Relaxed structures from a DFT study of an N vacancy near the interface of Si3N4 on the polar faces of Al0.25Ga0.75N

They can include metastable forms and reference structures, such as a clean host or a free molecule. Learned potentials proposed many of the starting structures, and made any amorphous part.

A periodic cell (Al20Ga55H21N145Si50, charge +2, net moment 1 μB), relaxed in HSE06:
291
Lattice="11.4786 0 0 -0.4415 11.4701 0 -0.3003 -0.2072 23.7841" pbc="T T T"
H 7.308 10.283 0.045
N 10.209 1.165 0.474
N 0.057 6.592 0.511
N 9.183 4.379 0.677
N 6.079 4.984 0.747
N 7.007 1.942 0.765
N 3.859 2.666 0.799
N 0.768 3.481 0.824
N 2.133 8.873 0.849
N 10.573 9.65 0.827
N 4.297 11.074 0.791
N 1.644 0.385 0.941
N 3.111 5.774 0.924
N 8.31 7.343 0.907
N 5.251 8.013 0.936
N 7.488 10.392 1.028
Ga 8.749 2.472 1.261
Ga 10.152 7.825 1.333
Al 9.269 10.936 1.343
Al 0.417 1.645 1.368
Ga 5.706 3.148 1.406
Ga 2.597 4.066 1.446
Ga 10.971 4.838 1.394
Ga 7.835 5.545 1.438
Ga 1.802 7.017 1.377
Al 0.846 10.162 1.436
Ga 6.564 0.253 1.458
Ga 3.35 0.874 1.473
Al 4.761 6.238 1.465
Ga 3.905 9.302 1.515
Ga 6.999 8.6 1.567
N 9.236 10.92 3.247
N 0.365 1.735 3.273
N 8.795 2.496 3.25
N 5.67 3.299 3.349
N 10.972 4.825 3.299
N 10.109 7.82 3.286
N 0.868 10.06 3.335
N 6.533 0.191 3.383
N 3.494 0.941 3.396
N 2.585 4.035 3.388
N 7.827 5.527 3.355
N 4.826 6.308 3.374
N 1.741 7.092 3.363
N 3.903 9.308 3.427
N 6.955 8.594 3.463
Ga 1.687 0.428 3.941
Al 3.044 5.81 3.931
Ga 10.554 9.626 3.941
Ga 10.105 1.226 3.953
Ga 7.005 1.999 3.95
Ga 3.909 2.742 3.999
Ga 0.812 3.502 3.966
Ga 9.208 4.271 3.951
Al 6.092 5.038 3.978
Ga -0.027 6.589 3.992
Ga 8.338 7.321 3.983
Al 5.22 8.061 4.024
Al 2.142 8.836 4.005
Ga 7.462 10.416 3.986
Ga 4.348 11.129 4.05
N 2.998 5.835 5.85
N 1.695 0.454 5.902
N 10.098 1.223 5.899
N 6.99 1.953 5.908
N 3.897 2.746 5.934
N 0.776 3.537 5.917
N 9.253 4.293 5.896
N 6.108 5.035 5.859
N -0.031 6.552 5.937
N 8.338 7.352 5.912
N 5.192 8.123 5.897
N 2.164 8.846 5.901
N 10.538 9.643 5.887
N 7.425 10.45 5.928
N 4.369 11.125 5.992
Al 6.55 0.208 6.54
Ga 8.765 2.495 6.52
Ga 5.67 3.255 6.54
Ga 2.568 4.046 6.525
Al 10.983 4.797 6.522
Ga 7.875 5.553 6.499
Ga 4.774 6.315 6.517
Al 1.72 7.089 6.493
Ga 10.114 7.866 6.537
Ga 6.978 8.637 6.507
Al 3.894 9.359 6.528
Ga 9.214 10.911 6.549
Ga 3.454 0.961 6.572
Ga 0.385 1.733 6.565
Ga 0.832 10.14 6.558
N 6.534 0.221 8.441
N 10.986 4.797 8.418
N 7.825 5.562 8.431
N 1.719 7.103 8.381
N 6.945 8.632 8.448
N 3.917 9.337 8.418
N 3.421 1.008 8.534
N 0.415 1.704 8.535
N 8.754 2.508 8.46
N 5.63 3.29 8.495
N 2.606 4.013 8.483
N 4.823 6.324 8.474
N 10.101 7.916 8.477
N 0.844 10.199 8.531
N 9.21 10.92 8.498
Ga 9.193 4.319 9.027
Al 6.105 5.043 9.044
Ga -0.045 6.61 9.026
Ga 8.309 7.367 9.019
Al 5.222 8.101 9.024
Ga 10.084 1.242 9.111
Ga 6.978 2.003 9.095
Al 3.894 2.768 9.097
Ga 0.834 3.524 9.125
Ga 3.015 5.825 9.078
Ga 2.149 8.863 9.11
Ga 7.426 10.413 9.081
Ga 4.31 11.14 9.061
Al 1.716 0.462 9.173
Ga 10.556 9.698 9.19
N 6.12 5.026 10.937
N 8.332 7.403 10.931
N 5.207 8.117 10.913
N 3.895 2.785 11.005
N 9.181 4.335 10.951
N 2.955 5.863 11.023
N -0.031 6.662 10.953
N 7.428 10.425 11.044
N 4.261 11.067 11.012
N 1.696 0.476 11.119
N 10.062 1.311 11.057
N 7.027 1.991 11.071
N 0.803 3.514 11.121
N 2.169 8.824 11.082
N 10.552 9.772 11.214
Ga 10.953 4.885 11.515
Ga 4.775 6.306 11.523
Ga 6.47 0.172 11.595
Al 0.342 1.731 11.649
Al 8.777 2.599 11.569
Ga 5.669 3.26 11.615
Ga 7.848 5.643 11.578
Ga 10.085 7.919 11.607
Ga 6.976 8.619 11.569
Al 3.916 9.284 11.596
Ga 3.494 0.993 11.667
Ga 2.581 4.083 11.749
Al 1.659 7.088 11.668
Ga 9.123 11.041 11.742
Ga 0.931 10.131 11.862
H 0.22 1.536 13.229
H 3.915 1.217 13.319
N 6.066 -0.024 13.428
N 8.923 2.98 13.374
N 10.772 5.228 13.445
N 4.991 6.169 13.419
N 8.05 5.809 13.502
N 1.374 7.174 13.547
N 9.966 7.846 13.511
N 6.961 8.338 13.475
N 2.908 4.324 13.627
N 4.029 8.723 13.562
N 5.541 3.201 13.706
N 8.971 0.031 13.823
N 1.553 9.851 13.832
H 6.506 3.444 13.944
H -0.044 4.561 13.861
Si 9.126 4.601 13.917
H 4.231 9.666 13.93
Si 8.367 7.448 14.017
Si 5.465 7.666 14.035
Si 4.508 4.723 14.14
Si -0.237 6.862 14.1
Si 5.499 1.356 14.349
H 0.423 2.676 14.265
Si 2.361 8.364 14.307
H 9.274 11.012 14.363
Si 8.79 1.754 14.54
Si 6.91 11.232 14.517
N 0.533 3.399 14.989
N 7.191 1.439 15.101
Si 2.147 3.934 15.09
Si 0.854 10.611 15.117
N 1.481 0.818 15.379
N 10.629 10.669 15.538
N 9.185 4.349 15.585
N 3.355 2.771 15.664
N 8.429 7.903 15.743
N 4.612 0.512 15.767
N 10.05 1.856 15.75
N 5.66 7.729 15.759
N 4.632 4.943 15.863
N -0.4 6.806 15.858
N 6.563 10.285 15.898
Si 10.584 3.468 15.99
N 2.784 8.048 16.018
Si -0.152 0.83 16.11
Si 2.992 1.209 16.093
H 9.045 5.145 16.189
N 1.919 5.239 16.273
Si 7.001 8.66 16.309
H 6.595 2.27 16.598
Si 4.579 3.44 16.674
Si 9.8 7.612 16.731
Si 4.347 7.953 16.762
N 1.223 10.022 16.764
Si 5.146 10.911 16.792
Si 3.417 5.416 17.035
Si 0.46 5.749 16.989
Si -0.421 10.229 17.155
N 5.932 2.661 17.297
N 11.054 4.186 17.448
Si 2.451 9.15 17.427
N 4.171 9.602 17.421
H 6.849 6.07 17.647
N 2.591 1.311 17.749
N 10.237 8.948 17.792
N -0.19 0.347 17.868
N 9.445 6.446 17.924
N 3.603 3.985 18.021
N 4.058 6.696 17.967
H 1.866 0.682 18.064
N 6.968 8.839 18.05
N 6.494 0.188 18.231
N 0.613 6.75 18.416
Si 7.976 6.016 18.596
Si 6.002 1.774 18.745
Si 2.834 2.66 18.727
Si 7.172 10.432 18.823
Si 10.074 3.881 18.877
N 9.617 2.221 19.034
N 8.422 4.503 19.229
Si 10.603 6.481 19.228
N 2.119 8.8 19.181
Si 10.32 0.681 19.28
N 8.846 10.692 19.377
H 8.714 2.25 19.5
Si 10.036 9.289 19.479
N 4.271 2.019 19.635
Si 4.256 6.149 19.649
Si 6.475 8.092 19.562
Si 1.609 7.218 19.765
N 1.594 2.973 19.887
N 11.021 4.924 19.896
N 5.44 4.85 20.012
N 6.606 2.575 20.146
N 2.569 5.802 20.102
N 7.502 6.845 20.063
N 4.903 7.723 20.224
N 9.912 7.748 20.166
N 6.433 9.733 20.245
N 2.242 0.262 20.326
Si 7.155 4.22 20.315
N -0.054 9.896 20.384
Si 1.686 10.008 20.364
Si 1.207 4.603 20.462
Si 3.926 0.53 20.569
Si 5.026 3.269 20.583
Si 1.198 1.53 20.9
H -0.39 10.705 20.926
N 11.029 0.898 20.994
Si 4.76 9.254 20.999
Si 8.714 7.326 21.303
H 0.149 8.159 21.325
N 0.722 7.318 21.377
N 3.168 9.812 21.519
Si 7.257 10.051 21.799
N 8.359 0.23 22.052
N 7.343 4.371 22.051
N 8.192 8.701 22.118
N 4.171 0.887 22.234
N 4.517 3.533 22.184
N 0.811 4.763 22.165
N 9.572 5.982 22.18
Si 9.832 1.211 22.413
N 1.697 2.205 22.404
N 10.114 2.991 22.376
H 5.347 6.066 22.367
N 5.521 9.966 22.415
H 7.601 0.762 22.5
Si -0.135 6.18 22.485
Si 8.972 4.374 22.704
Si 5.733 4.71 22.792
Si 3.439 2.328 22.878
Si 0.391 3.29 22.891
Si 4.08 10.807 22.86
H 1.889 8.651 23.614
H 10.242 9.441 23.59
H 7.948 7.292 23.684
H 4.991 7.855 23.705

A periodic cell (Al20Ga55H21N145Si50, charge +1), relaxed in HSE06:
291
Lattice="11.4786 0 0 -0.4415 11.4701 0 -0.3003 -0.2072 23.7841" pbc="T T T"
H 7.335 10.26 0.035
N 10.208 1.16 0.476
N 0.047 6.579 0.508
N 9.178 4.372 0.677
N 6.069 4.975 0.743
N 7.005 1.938 0.778
N 3.86 2.647 0.786
N 0.764 3.472 0.819
N 10.566 9.642 0.827
N 4.286 11.059 0.817
N 3.105 5.763 0.934
N 8.302 7.335 0.908
N 5.242 8.009 0.927
N 2.125 8.861 0.856
N 1.639 0.375 0.959
N 7.479 10.384 1.022
Ga 8.749 2.462 1.253
Ga 10.144 7.815 1.323
Al 9.261 10.931 1.334
Ga 6.543 0.24 1.431
Al 0.412 1.639 1.364
Ga 5.697 3.139 1.396
Ga 2.598 4.046 1.428
Ga 10.968 4.828 1.385
Ga 7.825 5.535 1.429
Ga 1.794 7.009 1.362
Al 0.843 10.149 1.434
Ga 3.35 0.864 1.473
Al 4.758 6.234 1.452
Ga 3.893 9.29 1.523
Ga 6.987 8.593 1.556
N 9.232 10.913 3.243
N 0.36 1.73 3.274
N 8.793 2.489 3.251
N 5.664 3.292 3.347
N 10.969 4.818 3.296
N 10.104 7.812 3.283
N 0.862 10.05 3.338
N 6.529 0.182 3.374
N 3.49 0.935 3.402
N 2.583 4.024 3.381
N 7.822 5.52 3.352
N 4.825 6.302 3.369
N 1.736 7.084 3.36
N 3.898 9.297 3.438
N 6.95 8.587 3.458
Ga 1.682 0.42 3.933
Ga 10.1 1.219 3.947
Ga 7.001 1.989 3.936
Ga 9.205 4.265 3.944
Al 3.04 5.801 3.915
Ga 10.548 9.618 3.935
Ga 3.905 2.735 3.995
Ga 0.81 3.496 3.959
Al 6.088 5.03 3.971
Ga -0.031 6.581 3.985
Ga 8.333 7.314 3.974
Al 5.216 8.052 4.021
Al 2.137 8.826 4.003
Ga 7.456 10.411 3.976
Ga 4.347 11.121 4.044
N 2.997 5.828 5.843
N 1.692 0.447 5.9
N 10.096 1.216 5.897
N 6.988 1.946 5.903
N 3.895 2.74 5.933
N 0.775 3.532 5.914
N 9.251 4.288 5.894
N 6.106 5.029 5.855
N -0.033 6.546 5.935
N 8.336 7.346 5.908
N 5.191 8.115 5.897
N 2.161 8.838 5.902
N 10.534 9.637 5.885
N 7.422 10.443 5.924
N 4.368 11.118 5.991
Al 6.547 0.202 6.535
Ga 8.762 2.489 6.513
Ga 5.668 3.248 6.534
Ga 2.567 4.041 6.52
Al 10.982 4.791 6.518
Ga 7.873 5.547 6.494
Ga 4.772 6.307 6.513
Al 1.719 7.081 6.488
Ga 10.111 7.859 6.533
Ga 6.977 8.631 6.503
Al 3.892 9.353 6.524
Ga 9.211 10.905 6.545
Ga 3.451 0.953 6.567
Ga 0.384 1.727 6.559
Ga 0.829 10.133 6.553
N 6.534 0.216 8.438
N 10.987 4.792 8.415
N 7.824 5.556 8.429
N 1.72 7.097 8.379
N 6.945 8.627 8.447
N 3.917 9.331 8.415
N 3.42 1.002 8.53
N 0.414 1.7 8.531
N 8.754 2.504 8.456
N 5.629 3.285 8.492
N 2.606 4.009 8.48
N 4.823 6.318 8.473
N 10.101 7.91 8.475
N 0.843 10.192 8.527
N 9.21 10.915 8.496
Ga 9.194 4.315 9.024
Al 6.105 5.038 9.044
Ga -0.043 6.605 9.025
Ga 8.31 7.362 9.017
Al 5.221 8.096 9.022
Ga 10.084 1.237 9.107
Ga 6.978 1.999 9.091
Al 3.893 2.762 9.096
Ga 0.836 3.518 9.123
Ga 3.016 5.819 9.08
Ga 2.15 8.858 9.109
Ga 7.425 10.409 9.081
Ga 4.308 11.135 9.062
Al 1.715 0.456 9.171
Ga 10.556 9.693 9.189
N 9.185 4.333 10.95
N 6.122 5.02 10.938
N 8.334 7.398 10.929
N 5.209 8.112 10.912
N 3.894 2.781 11
N 2.958 5.86 11.025
N -0.026 6.658 10.952
N 7.428 10.424 11.045
N 4.262 11.062 11.009
N 1.69 0.468 11.108
N 10.062 1.308 11.053
N 7.03 1.991 11.066
N 0.807 3.511 11.12
N 2.171 8.82 11.082
N 10.553 9.766 11.213
Ga 10.957 4.881 11.519
Ga 4.778 6.302 11.527
Ga 6.466 0.174 11.593
Al 0.345 1.725 11.646
Al 8.78 2.598 11.568
Ga 5.665 3.252 11.613
Ga 7.851 5.64 11.582
Ga 10.088 7.914 11.609
Ga 6.979 8.615 11.569
Al 3.918 9.281 11.598
Ga 3.484 0.986 11.69
Al 1.663 7.085 11.675
Ga 9.125 11.038 11.745
Ga 2.587 4.077 11.755
Ga 0.934 10.128 11.867
H 0.224 1.539 13.226
H 3.818 1.177 13.295
N 6.084 0.01 13.429
N 8.936 2.979 13.371
N 10.781 5.228 13.448
N 5.004 6.168 13.422
N 8.059 5.807 13.504
N 9.974 7.843 13.51
N 6.969 8.335 13.472
N 2.915 4.333 13.633
N 1.382 7.172 13.552
N 4.036 8.722 13.564
N 5.549 3.192 13.716
N 8.998 0.024 13.816
N 1.556 9.845 13.835
H 6.517 3.448 13.935
H -0.034 4.561 13.866
Si 9.137 4.599 13.921
H 4.233 9.663 13.939
Si 8.377 7.449 14.025
Si 5.474 7.667 14.043
Si -0.229 6.864 14.11
Si 4.512 4.728 14.152
H 0.442 2.683 14.278
Si 2.367 8.362 14.322
Si 5.569 1.375 14.394
H 9.3 11.007 14.361
Si 8.828 1.751 14.538
Si 6.935 11.226 14.511
N 0.547 3.41 14.997
N 7.237 1.437 15.112
Si 2.16 3.944 15.105
Si 0.873 10.609 15.128
N 1.508 0.819 15.366
N 10.65 10.676 15.547
N 9.194 4.347 15.588
N 10.081 1.861 15.745
N 3.371 2.778 15.662
N 8.442 7.908 15.745
N 4.648 0.532 15.766
N 5.668 7.732 15.762
N 4.638 4.949 15.87
N -0.39 6.814 15.864
N 6.575 10.28 15.88
Si 10.599 3.476 16
N 2.786 8.059 16.029
Si -0.118 0.838 16.117
Si 3.016 1.213 16.085
H 9.043 5.139 16.196
N 1.931 5.242 16.293
Si 7.012 8.661 16.322
H 6.642 2.309 16.606
Si 4.596 3.443 16.678
Si 9.814 7.628 16.746
Si 4.35 7.96 16.765
N 1.244 10.033 16.777
Si 5.178 10.919 16.8
Si 0.47 5.762 17.006
Si 3.43 5.41 17.063
Si -0.401 10.244 17.172
N 5.963 2.685 17.291
N 4.186 9.613 17.413
N 11.059 4.202 17.454
Si 2.464 9.166 17.471
H 6.866 6.08 17.639
N 2.621 1.307 17.736
N 10.26 8.961 17.805
N -0.161 0.372 17.864
N 9.454 6.464 17.936
N 3.625 3.967 18.026
N 4.063 6.705 17.97
N 6.992 8.858 18.046
H 1.978 0.621 18.102
N 6.548 0.211 18.201
N 0.617 6.768 18.428
Si 7.975 6.057 18.609
Si 6.03 1.785 18.737
Si 2.881 2.631 18.742
Si 7.227 10.454 18.813
Si 10.077 3.904 18.887
N 9.629 2.241 19.032
N 8.435 4.545 19.249
N 2.126 8.819 19.23
Si 10.352 0.707 19.279
Si 10.608 6.498 19.25
N 8.896 10.722 19.358
H 8.728 2.262 19.505
Si 10.052 9.308 19.5
N 4.327 1.969 19.62
Si 6.452 8.159 19.592
Si 4.268 6.232 19.678
Si 1.612 7.231 19.785
N 1.644 2.967 19.899
N -0.436 4.931 19.9
N 5.431 4.876 20.029
N 6.631 2.608 20.129
N 2.581 5.82 20.109
N 7.468 6.876 20.069
N 4.864 7.849 20.193
N 9.886 7.762 20.175
N 6.507 9.786 20.22
N 2.289 0.237 20.316
Si 7.15 4.257 20.317
N -0.062 9.887 20.444
Si 4.031 0.401 20.522
Si 1.236 4.601 20.463
Si 1.689 9.989 20.489
Si 5.034 3.262 20.568
Si 4.608 9.524 20.836
Si 1.25 1.5 20.899
N 11.055 0.913 20.986
H -0.401 10.711 20.958
Si 8.681 7.35 21.313
H 0.138 8.154 21.338
N 0.691 7.299 21.369
N 2.992 9.674 21.737
Si 7.191 10.057 21.799
N 8.359 0.236 22.05
N 7.333 4.383 22.056
N 4.155 0.837 22.219
N 4.522 3.501 22.174
N 0.813 4.753 22.165
N 9.557 5.983 22.18
N 8.146 8.707 22.152
N 5.451 10.014 22.342
Si 9.83 1.209 22.399
N 1.696 2.188 22.412
N 10.105 2.989 22.376
H 5.308 6.055 22.376
H 7.601 0.784 22.477
Si -0.149 6.167 22.471
Si 8.962 4.375 22.701
Si 5.715 4.699 22.782
Si 3.449 2.276 22.855
Si 0.392 3.275 22.88
Si 3.982 10.741 22.875
H 1.921 8.672 23.62
H 10.238 9.434 23.589
H 7.935 7.296 23.686
H 4.965 7.877 23.694

A periodic cell (Al20Ga55H21N145Si50, net moment 1 μB), relaxed in HSE06:
291
Lattice="11.4786 0 0 -0.4415 11.4701 0 -0.3003 -0.2072 23.7841" pbc="T T T"
H 7.355 10.274 0.029
N 10.211 1.173 0.471
N 0.056 6.603 0.524
N 9.196 4.385 0.67
N 7.014 1.96 0.788
N 3.862 2.66 0.762
N 0.777 3.485 0.808
N 6.117 5.012 0.787
N 2.135 8.88 0.845
N 10.574 9.659 0.828
N 4.298 11.087 0.76
N 8.32 7.354 0.924
N 5.254 8.031 0.925
N 1.644 0.393 0.951
N 3.122 5.782 0.954
N 7.485 10.402 1.018
Ga 8.762 2.478 1.238
Ga 10.157 7.834 1.33
Al 9.266 10.95 1.327
Ga 6.543 0.258 1.406
Ga 3.365 0.886 1.433
Al 0.416 1.654 1.35
Ga 5.697 3.163 1.376
Ga 2.614 4.054 1.409
Ga 10.982 4.841 1.376
Ga 7.863 5.554 1.448
Ga 1.808 7.029 1.359
Al 0.851 10.167 1.422
Al 4.78 6.255 1.456
Ga 3.909 9.327 1.487
Ga 7 8.611 1.551
N 8.804 2.502 3.248
N 9.24 10.924 3.241
N 0.367 1.741 3.266
N 5.671 3.306 3.341
N 10.981 4.829 3.292
N 10.115 7.826 3.292
N 0.87 10.062 3.33
N 6.536 0.192 3.36
N 3.5 0.945 3.379
N 2.592 4.034 3.372
N 7.843 5.533 3.369
N 4.838 6.317 3.374
N 1.745 7.098 3.36
N 3.908 9.314 3.415
N 6.96 8.6 3.458
Ga 1.695 0.434 3.912
Ga 10.108 1.231 3.94
Ga 7.007 2 3.917
Ga 0.822 3.507 3.949
Ga 9.22 4.272 3.945
Al 3.051 5.811 3.901
Ga 10.557 9.633 3.931
Ga 3.914 2.744 3.98
Al 6.1 5.04 3.965
Ga -0.02 6.591 3.982
Ga 8.343 7.329 3.978
Al 5.224 8.069 4.011
Al 2.15 8.84 3.989
Ga 7.462 10.425 3.966
Ga 4.354 11.135 4.028
N 3.004 5.833 5.836
N 1.7 0.454 5.888
N 10.104 1.221 5.893
N 6.995 1.952 5.894
N 3.902 2.744 5.924
N 0.783 3.537 5.908
N 9.261 4.292 5.897
N 6.114 5.034 5.853
N -0.025 6.55 5.934
N 8.342 7.354 5.914
N 5.197 8.123 5.891
N 2.171 8.845 5.893
N 10.541 9.643 5.882
N 7.428 10.45 5.92
N 4.375 11.125 5.981
Al 6.553 0.209 6.527
Ga 8.767 2.492 6.508
Ga 5.675 3.252 6.526
Ga 2.575 4.045 6.514
Al 10.991 4.795 6.516
Ga 7.88 5.55 6.491
Ga 4.778 6.312 6.504
Al 1.728 7.086 6.481
Ga 10.12 7.866 6.53
Ga 6.981 8.639 6.5
Al 3.899 9.36 6.518
Ga 0.838 10.139 6.543
Ga 9.216 10.91 6.541
Ga 3.459 0.959 6.558
Ga 0.392 1.732 6.551
N 6.539 0.217 8.434
N 10.993 4.79 8.415
N 7.829 5.553 8.429
N 1.727 7.096 8.374
N 6.947 8.628 8.446
N 3.922 9.332 8.41
N 3.425 1.001 8.522
N 0.418 1.7 8.524
N 8.759 2.502 8.453
N 5.634 3.284 8.486
N 2.612 4.008 8.476
N 4.828 6.316 8.467
N 10.107 7.91 8.473
N 0.847 10.191 8.517
N 9.213 10.915 8.495
Ga 9.2 4.312 9.025
Al 6.107 5.035 9.044
Ga -0.037 6.603 9.022
Ga 8.314 7.36 9.012
Al 5.223 8.093 9.021
Ga 10.089 1.236 9.106
Ga 6.982 2 9.09
Al 3.899 2.759 9.096
Ga 0.843 3.516 9.124
Ga 3.021 5.817 9.081
Ga 2.154 8.858 9.105
Ga 7.427 10.411 9.083
Ga 4.313 11.136 9.062
Al 1.719 0.454 9.162
Ga 10.561 9.694 9.187
N 6.124 5.01 10.939
N -0.023 6.65 10.948
N 8.336 7.39 10.922
N 5.207 8.097 10.909
N 3.899 2.773 10.997
N 9.191 4.323 10.951
N 2.959 5.853 11.028
N 7.426 10.42 11.05
N 4.265 11.056 11.006
N 1.685 0.458 11.087
N 10.066 1.302 11.053
N 7.035 1.988 11.064
N 0.813 3.503 11.122
N 2.171 8.816 11.078
N 10.554 9.761 11.21
Ga 10.963 4.874 11.524
Ga 4.778 6.286 11.541
Ga 6.463 0.176 11.6
Al 0.352 1.714 11.644
Al 8.784 2.588 11.576
Ga 5.665 3.239 11.622
Ga 7.855 5.63 11.58
Ga 10.09 7.907 11.603
Ga 6.977 8.605 11.562
Al 3.92 9.274 11.595
Ga 3.473 0.975 11.7
Al 1.663 7.082 11.676
Ga 2.596 4.068 11.766
Ga 9.128 11.033 11.752
Ga 0.937 10.127 11.87
H 0.246 1.508 13.225
H 3.705 1.136 13.285
N 6.092 0.045 13.438
N 8.942 2.961 13.381
N 5 6.135 13.437
N 10.784 5.22 13.451
N 8.063 5.788 13.497
N 1.374 7.18 13.548
N 9.969 7.832 13.497
N 6.963 8.304 13.455
N 2.926 4.309 13.641
N 4.039 8.71 13.553
N 5.557 3.167 13.734
N 9.009 0.019 13.822
N 1.56 9.856 13.835
H 6.524 3.431 13.948
H -0.032 4.554 13.876
Si 9.142 4.585 13.925
H 4.243 9.646 13.939
Si 8.374 7.433 14.013
Si 5.47 7.642 14.039
Si -0.234 6.862 14.114
Si 4.522 4.692 14.19
H 0.438 2.659 14.301
Si 2.366 8.367 14.32
H 9.31 11.001 14.371
Si 5.608 1.382 14.457
Si 6.946 11.218 14.511
Si 8.84 1.745 14.568
N 0.54 3.404 14.999
Si 2.153 3.936 15.109
Si 0.895 10.623 15.141
N 7.259 1.42 15.159
N 1.53 0.824 15.428
N 9.19 4.332 15.59
N 10.671 10.677 15.55
N 3.355 2.783 15.693
N 8.437 7.89 15.723
N 4.658 0.518 15.781
N 10.095 1.854 15.77
N 5.665 7.701 15.752
N 6.573 10.23 15.833
N 4.654 4.911 15.911
N -0.413 6.816 15.865
Si 10.603 3.476 16.019
N 2.794 8.06 16.013
Si -0.104 0.83 16.158
Si 3.036 1.224 16.152
H 9.029 5.12 16.201
N 1.907 5.278 16.242
Si 7.009 8.626 16.308
H 6.471 2.188 16.818
Si 4.525 3.424 16.795
Si 9.785 7.615 16.75
Si 4.356 7.963 16.756
N 1.265 10.025 16.78
Si 5.223 10.896 16.8
Si 3.4 5.449 17.031
Si 0.455 5.771 17.003
Si -0.382 10.223 17.173
N 4.202 9.608 17.402
N 5.766 2.523 17.484
N 11.045 4.232 17.46
Si 2.481 9.156 17.476
H 6.804 6.072 17.677
N 2.693 1.389 17.822
N 10.269 8.943 17.8
N -0.148 0.342 17.878
N 9.392 6.457 17.939
N 3.493 4.053 18.035
N 4.032 6.731 17.956
N 7.01 8.796 18.027
N 6.698 0.136 18.13
H 2.162 0.638 18.241
N 0.584 6.768 18.433
Si 7.923 6.009 18.632
H 8.667 2.17 18.722
Si 2.658 2.798 18.8
Si 7.289 10.383 18.791
Si 5.861 1.475 18.913
Si 10.051 3.898 18.903
N 9.637 2.224 19.007
N 8.342 4.448 19.188
Si 10.553 6.537 19.23
N 2.131 8.814 19.221
Si 10.358 0.698 19.291
N 8.934 10.698 19.362
Si 10.087 9.321 19.503
Si 6.467 8.121 19.59
Si 4.236 6.219 19.658
N 1.212 3.002 19.758
Si 1.588 7.238 19.794
N 10.911 4.997 19.922
N 5.413 4.933 20.026
N 3.65 2.46 20.13
N 2.531 5.816 20.106
N 7.489 6.86 20.089
N 6.361 2.554 20.189
N 4.878 7.793 20.2
N 9.88 7.793 20.181
N 6.577 9.735 20.204
N 2.301 0.275 20.285
Si 7.088 4.12 20.294
Si 4.018 0.768 20.394
Si 1.086 4.622 20.449
N -0.016 9.896 20.432
Si 1.74 10.036 20.458
Si 4.869 3.426 20.636
Si 4.598 9.422 20.846
Si 1.22 1.545 20.855
N 11.043 0.901 20.991
H -0.368 10.71 20.952
Si 8.679 7.359 21.323
N 0.683 7.327 21.39
H 0.151 8.197 21.354
N 3.012 9.704 21.709
Si 7.206 10.046 21.784
N 8.36 0.233 22.037
N 7.36 4.325 22.032
N 4.205 0.896 22.168
N 0.765 4.785 22.165
N 9.547 6.01 22.207
N 8.158 8.705 22.191
N 4.561 3.64 22.303
N 5.467 10.008 22.31
H 7.583 0.799 22.397
Si 9.827 1.212 22.373
N 1.709 2.25 22.354
N 10.115 2.992 22.369
H 5.492 6.128 22.416
Si -0.167 6.204 22.485
Si 8.974 4.378 22.68
Si 3.481 2.344 22.801
Si 5.794 4.742 22.825
Si 4.012 10.803 22.795
Si 0.393 3.29 22.866
H 1.921 8.688 23.608
H 10.231 9.442 23.59
H 7.96 7.314 23.699
H 4.992 7.886 23.691
